Relaxed structures from a DFT study of interstitial Cl in amorphous In-Ga-Zn oxide (In:Ga:Zn = 1:3:6)

They can include metastable forms and reference structures, such as a clean host or a free molecule. Learned potentials proposed many of the starting structures, and made any amorphous part.

A periodic cell (ClGa21In7O84Zn42, charge -1), relaxed in r2SCAN:
155
Lattice="12.3828 0 0 0 12.3828 0 0 0 12.3828" pbc="T T T"
Zn 0.279 3.892 0.135
O 10.687 3.927 0.231
O 0.264 1.986 0.292
O 2.958 5.513 0.545
Zn 10.572 8.523 0.5
O 3.828 2.982 0.649
O 0.849 7.589 0.556
Ga 1.082 9.438 0.708
Zn 11.225 11.686 0.722
Ga 5.099 1.675 0.799
O 9.979 6.746 0.902
Ga 7.686 10.207 0.876
O 2.472 0.136 1.031
O 6.871 2.184 1.014
O 9.978 0.724 1.135
O 11.756 9.907 1.119
Ga 5.475 8.712 1.163
Zn 4.635 6.02 1.303
Zn 8.066 0.641 1.407
Zn 7.454 3.984 1.359
Ga 1.174 1.264 1.672
O 7.237 8.362 1.752
O 0.381 4.94 1.935
Zn 2.457 4.227 2.038
Zn 8.41 6.668 1.996
Zn 10.827 4.368 2.116
O 2.104 9.915 2.124
O 6.144 5.185 2.155
Ga 0.424 6.769 2.151
O 7.74 11.296 2.322
Zn 3.645 11.632 2.336
O 12.302 0.114 2.386
O 4.851 10.147 2.364
O 4.837 0.958 2.491
O 4.721 7.567 2.499
O 8.927 4.505 2.566
O 1.85 2.55 2.906
Zn 3.243 8.661 3.039
Zn 10.618 0.889 3.088
O 11.495 7.531 3.219
Zn 0.99 11.146 3.219
O 1.742 7.28 3.396
Zn 6.482 1.572 3.498
O 8.445 1.574 3.476
O 3.498 4.882 3.543
Zn 6.3 10.775 3.508
O 10.995 2.907 3.579
Zn 3.607 1.91 3.681
Ga 5.325 4.787 3.742
Zn 6.443 7.727 3.676
Ga 9.146 3.23 3.918
O 8.335 7.011 3.94
O 2.506 12.255 3.905
Zn 0.459 3.032 4.338
O 5.45 3.048 4.298
Ga 10.112 7.33 4.366
Zn 0.505 8.345 4.513
Zn 2.239 5.877 4.608
O 10.181 12.056 4.573
O 0.236 10.207 4.666
O 6.466 12.355 4.668
O 6.597 9.3 4.832
O 5.946 6.046 4.977
Zn 8.349 12.253 4.984
Cl 3.117 9.451 5.24
Ga 10.964 10.598 5.27
O 8.256 3.715 5.393
O 10.201 5.815 5.404
O 10.034 8.925 5.351
O 0.564 1.502 5.527
Ga 2.117 0.529 5.552
O 1.088 4.52 5.583
O 3.732 1.505 5.684
In 7.992 5.762 5.782
Zn 8.196 9.26 6.005
Zn 5.315 0.316 6.144
Zn 4.967 3.004 6.195
Zn 5.201 9.447 6.155
O 0.223 7.563 6.264
O 2.849 6.441 6.393
Zn 4.765 6.338 6.487
In 11.788 5.553 6.714
O 8.484 11.135 6.696
O 7.913 7.556 7.049
O 6.279 1.842 7.14
Zn 7.987 2.888 7.11
Ga 2.365 4.635 7.137
O 11.306 10.521 7.117
Zn 12.172 1.997 7.169
O 5.401 11.078 7.189
O 4.3 4.443 7.278
Zn 11.142 8.535 7.266
O 2.123 12.258 7.297
O 5.043 8.001 7.416
O 7.477 4.828 7.708
In 1.82 7.805 7.704
Zn 0.74 10.895 7.748
O 11.396 3.678 7.815
O 9.296 1.669 7.9
Zn 10.039 12.007 7.868
O 1.793 2.995 8.067
O 10.592 6.784 8.091
Zn 7.188 11.029 8.131
O 1.161 5.668 8.207
O 11.917 0.417 8.331
Ga 6.613 7.884 8.346
O 2.488 9.772 8.259
Zn 3.877 11.185 8.343
Ga 2.488 1.353 8.459
Zn 8.889 5.934 8.649
O 4.183 0.853 8.758
Zn 5.754 4.604 8.836
O 0.215 8.796 8.834
Ga 5.872 1.479 8.935
Ga 10.085 2.761 9.143
O 7.2 9.38 9.213
In 0.394 4.154 9.475
O 6.005 6.583 9.544
O 9.301 11.244 9.551
O 6.729 12.339 9.604
Zn 11.622 7.301 9.685
O 6.308 2.987 9.802
O 9.374 4.342 9.795
O 1.768 0.805 10.087
Ga 12.299 0.761 10.125
O 11.623 2.483 10.213
Zn 2.864 9.299 10.161
O 2.777 7.378 10.274
In 8.979 9.233 10.336
O 4.181 10.783 10.328
O 4.326 4.837 10.37
O 8.683 7.053 10.374
Zn 12.207 10.05 10.466
Ga 8.45 0.124 10.552
Ga 4.426 6.658 10.569
O 9.11 1.814 10.771
Zn 7.842 3.374 10.842
O 11.995 5.768 10.761
O 10.944 8.668 10.865
O 1.631 4.195 11.148
Ga 5.82 11.436 11.205
O 11.735 11.797 11.172
Zn 7.06 6.571 11.342
In 9.915 5.562 11.548
O 1.654 10.143 11.458
In 2.837 12.068 11.467
Zn 1.497 6.358 11.557
Ga 3.379 4.094 11.701
O 4.798 0.474 11.835
O 7.803 4.909 12.045
O 7.533 11.961 12.036
O 5.326 7.184 12.145
Zn 10.603 2.031 12.238
O 6.081 9.891 12.237
O 9.115 9.707 12.338

A periodic cell (ClGa21In7O84Zn42, charge -1), relaxed in HSE06:
155
Lattice="12.3828 0 0 0 12.3828 0 0 0 12.3828" pbc="T T T"
Zn 0.275 3.892 0.125
O 10.686 3.935 0.226
O 0.26 1.99 0.3
O 2.967 5.508 0.544
Zn 10.558 8.533 0.469
O 3.82 2.978 0.644
O 0.847 7.591 0.567
Ga 1.077 9.436 0.71
Zn 11.252 11.715 0.726
Ga 5.07 1.662 0.828
O 9.964 6.756 0.875
Ga 7.674 10.19 0.873
O 2.453 0.126 1.023
O 9.979 0.738 1.141
O 11.75 9.913 1.084
O 6.832 2.159 1.156
Ga 5.474 8.716 1.17
Zn 4.641 6.03 1.305
Zn 8.074 0.617 1.395
Zn 7.451 3.981 1.352
Ga 1.174 1.267 1.671
O 7.231 8.366 1.757
O 0.387 4.939 1.927
Zn 2.469 4.222 2.043
Zn 8.426 6.673 2.002
Zn 10.834 4.344 2.115
O 2.091 9.911 2.125
O 6.141 5.179 2.154
Ga 0.425 6.761 2.153
O 7.741 11.282 2.308
Zn 3.621 11.62 2.344
O 12.301 0.122 2.386
O 4.843 10.143 2.362
O 4.797 0.929 2.501
O 4.717 7.574 2.494
O 8.932 4.49 2.563
O 1.851 2.543 2.907
Zn 3.235 8.659 3.04
Zn 10.61 0.892 3.099
O 11.488 7.503 3.22
Zn 0.981 11.15 3.227
O 1.736 7.272 3.397
Zn 6.485 1.579 3.466
O 8.47 1.568 3.525
O 3.507 4.894 3.539
Zn 6.301 10.774 3.5
O 10.999 2.917 3.59
Zn 3.597 1.885 3.695
Ga 5.33 4.779 3.737
Zn 6.446 7.727 3.678
Ga 9.151 3.234 3.926
O 8.346 7.008 3.941
O 2.489 12.245 3.929
Zn 0.466 3.029 4.343
O 5.444 3.044 4.292
Ga 10.116 7.324 4.379
Zn 0.495 8.335 4.505
Zn 2.246 5.875 4.612
O 10.19 12.041 4.574
O 6.471 12.361 4.647
O 0.225 10.191 4.656
O 6.594 9.301 4.831
O 5.954 6.035 4.97
Zn 8.358 12.279 4.987
Cl 3.109 9.444 5.24
Ga 10.965 10.591 5.274
O 8.265 3.736 5.394
O 10.203 5.823 5.427
O 10.041 8.92 5.354
O 0.575 1.514 5.542
Ga 2.112 0.527 5.57
O 1.089 4.525 5.596
O 3.729 1.491 5.691
In 7.992 5.767 5.782
Zn 8.198 9.261 5.993
Zn 5.333 0.313 6.129
Zn 4.96 2.993 6.189
Zn 5.194 9.45 6.155
O 0.231 7.555 6.261
O 2.849 6.44 6.399
Zn 4.764 6.33 6.474
In 11.793 5.558 6.718
O 8.486 11.139 6.693
O 7.921 7.551 7.044
O 6.277 1.842 7.139
Zn 7.982 2.904 7.107
Ga 2.361 4.635 7.141
O 11.322 10.521 7.114
Zn 12.177 2.006 7.18
O 5.402 11.081 7.187
O 4.291 4.438 7.269
Zn 11.156 8.533 7.257
O 2.11 12.257 7.312
O 5.065 7.988 7.396
O 7.479 4.844 7.706
In 1.82 7.799 7.685
Zn 0.769 10.844 7.734
O 11.415 3.699 7.822
O 9.302 1.699 7.896
Zn 10.046 12.003 7.874
O 1.798 2.997 8.081
O 10.61 6.79 8.088
Zn 7.192 11.029 8.134
O 1.169 5.675 8.21
O 2.52 9.743 8.238
O 11.896 0.441 8.339
Ga 6.619 7.869 8.335
Zn 3.887 11.192 8.353
Ga 2.481 1.352 8.469
Zn 8.904 5.941 8.644
O 4.176 0.862 8.762
Zn 5.741 4.606 8.831
O 0.246 8.808 8.831
Ga 5.865 1.478 8.928
Ga 10.107 2.769 9.135
O 7.208 9.365 9.194
In 0.399 4.173 9.477
O 5.999 6.586 9.543
O 9.277 11.242 9.545
O 6.716 12.342 9.607
Zn 11.634 7.314 9.677
O 6.308 2.985 9.784
O 9.394 4.346 9.788
O 1.766 0.795 10.092
Ga 12.3 0.777 10.12
O 11.635 2.501 10.21
Zn 2.844 9.303 10.153
O 2.797 7.384 10.309
In 8.962 9.227 10.322
O 4.167 10.796 10.339
O 4.336 4.839 10.389
O 8.688 7.046 10.369
Ga 8.441 0.129 10.543
Zn 12.193 10.066 10.495
Ga 4.436 6.656 10.586
O 9.112 1.812 10.763
Zn 7.86 3.39 10.783
O 11.997 5.779 10.759
O 10.923 8.684 10.83
O 1.632 4.203 11.145
Ga 5.811 11.448 11.216
O 11.721 11.825 11.167
Zn 7.066 6.551 11.332
In 9.919 5.56 11.544
O 1.644 10.147 11.461
In 2.834 12.07 11.47
Zn 1.512 6.365 11.568
Ga 3.375 4.095 11.703
O 4.789 0.478 11.849
O 7.809 4.885 12.033
O 7.527 11.97 12.026
O 5.343 7.185 12.149
Zn 10.598 2.038 12.235
O 6.067 9.902 12.245
O 9.077 9.683 12.312
